Relaxed structures from a DFT study of star-C4 adsorbed on Rh(111)

They can include metastable forms and reference structures, such as a clean host or a free molecule. Learned potentials proposed many of the starting structures, and made any amorphous part.

A slab (C4Rh64), relaxed in rev-vdW-DF2 with the first 32 atoms held:
68
Lattice="10.7803 0 0 -5.3901 9.336 0 0 0 22.5" pbc="T T F"
Rh 0 1.556 6
Rh 2.695 1.556 6
Rh 5.39 1.556 6
Rh 8.085 1.556 6
Rh -1.347 3.89 6
Rh 1.347 3.89 6
Rh 4.043 3.89 6
Rh 6.738 3.89 6
Rh -2.695 6.224 6
Rh 0 6.224 6
Rh 2.695 6.224 6
Rh 5.39 6.224 6
Rh -4.043 8.558 6
Rh -1.348 8.558 6
Rh 1.348 8.558 6
Rh 4.043 8.558 6
Rh 1.347 0.778 8.2
Rh 4.043 0.778 8.2
Rh 6.738 0.778 8.2
Rh 9.433 0.778 8.2
Rh 0 3.112 8.2
Rh 2.695 3.112 8.2
Rh 5.39 3.112 8.2
Rh 8.085 3.112 8.2
Rh -1.347 5.446 8.2
Rh 1.347 5.446 8.2
Rh 4.043 5.446 8.2
Rh 6.738 5.446 8.2
Rh -2.695 7.78 8.2
Rh 0 7.78 8.2
Rh 2.695 7.78 8.2
Rh 5.39 7.78 8.2
Rh 4.04 2.288 10.307
Rh 2.65 4.694 10.303
Rh 5.429 4.694 10.307
Rh 2.69 0 10.38
Rh 5.388 0 10.38
Rh 8.079 0.002 10.381
Rh 10.775 0.003 10.377
Rh 1.361 2.346 10.407
Rh 6.721 2.344 10.398
Rh 9.428 2.338 10.381
Rh -2.696 4.67 10.38
Rh -0.006 4.669 10.38
Rh -4.045 7.006 10.38
Rh -1.349 7.003 10.373
Rh 1.344 7.007 10.38
Rh 4.039 6.985 10.407
Rh 4.039 3.892 12.275
Rh -2.676 6.244 12.535
Rh -0.039 6.247 12.536
Rh -1.355 8.532 12.535
Rh -0.01 1.561 12.55
Rh 8.075 1.562 12.557
Rh -1.357 3.892 12.574
Rh -4.058 8.567 12.563
Rh 1.341 8.565 12.574
Rh 4.033 8.565 12.55
Rh 2.668 1.541 12.692
Rh 5.405 1.541 12.687
Rh 1.313 3.89 12.687
Rh 6.759 3.885 12.687
Rh 2.678 6.254 12.687
Rh 5.39 6.255 12.692
C 4.035 2.462 13.813
C 2.795 4.611 13.814
C 5.275 4.61 13.813
C 4.035 3.895 14.292

A slab (C4Rh64), relaxed in rev-vdW-DF2 with the first 32 atoms held:
68
Lattice="10.7803 0 0 -5.3901 9.336 0 0 0 22.5" pbc="T T F"
Rh 0 1.556 6
Rh 2.695 1.556 6
Rh 5.39 1.556 6
Rh 8.085 1.556 6
Rh -1.347 3.89 6
Rh 1.347 3.89 6
Rh 4.043 3.89 6
Rh 6.738 3.89 6
Rh -2.695 6.224 6
Rh 0 6.224 6
Rh 2.695 6.224 6
Rh 5.39 6.224 6
Rh -4.043 8.558 6
Rh -1.348 8.558 6
Rh 1.348 8.558 6
Rh 4.043 8.558 6
Rh 1.347 0.778 8.2
Rh 4.043 0.778 8.2
Rh 6.738 0.778 8.2
Rh 9.433 0.778 8.2
Rh 0 3.112 8.2
Rh 2.695 3.112 8.2
Rh 5.39 3.112 8.2
Rh 8.085 3.112 8.2
Rh -1.347 5.446 8.2
Rh 1.347 5.446 8.2
Rh 4.043 5.446 8.2
Rh 6.738 5.446 8.2
Rh -2.695 7.78 8.2
Rh 0 7.78 8.2
Rh 2.695 7.78 8.2
Rh 5.39 7.78 8.2
Rh 8.079 4.627 10.311
Rh -1.315 7.028 10.311
Rh 6.697 7.025 10.307
Rh 5.39 0.002 10.384
Rh 8.084 0.001 10.386
Rh 10.776 0.005 10.384
Rh 1.341 2.335 10.373
Rh 4.041 2.335 10.371
Rh 6.736 2.333 10.384
Rh 9.429 2.336 10.39
Rh -0.012 4.675 10.383
Rh 2.691 4.673 10.373
Rh 5.393 4.676 10.39
Rh 1.344 7.004 10.39
Rh 4.037 7.003 10.384
Rh -2.701 9.329 10.39
Rh -2.698 6.226 12.304
Rh 2.688 1.595 12.54
Rh 5.388 1.557 12.549
Rh 8.078 1.572 12.544
Rh 1.37 3.877 12.54
Rh 4.006 3.876 12.54
Rh 1.33 8.556 12.544
Rh 4.048 8.555 12.545
Rh -0.009 1.56 12.563
Rh 2.687 6.23 12.563
Rh -1.332 3.886 12.704
Rh 6.714 3.887 12.705
Rh 0.012 6.213 12.704
Rh 5.361 6.222 12.704
Rh -4.056 8.584 12.703
Rh -1.357 8.58 12.705
C -1.463 5.513 13.864
C 6.831 5.514 13.857
C -2.707 7.665 13.857
C -2.708 6.231 14.316
